Relaxed crystal structures

K2Si4O9 (P63/m), relaxed in HSE06:
{"group": "P6_3/m", "cell": {"a": 6.639, "c": 9.536}, "sites": [["K", "4f", "1/3", "2/3", 0.058], ["Si", "2b", 0, 0, 0], ["Si", "6h", 0.3658, 0.1335, 0.25], ["O", "6h", 0.4933, 0.4191, 0.25], ["O", "12i", 0.0257, 0.7932, 0.6062]]}
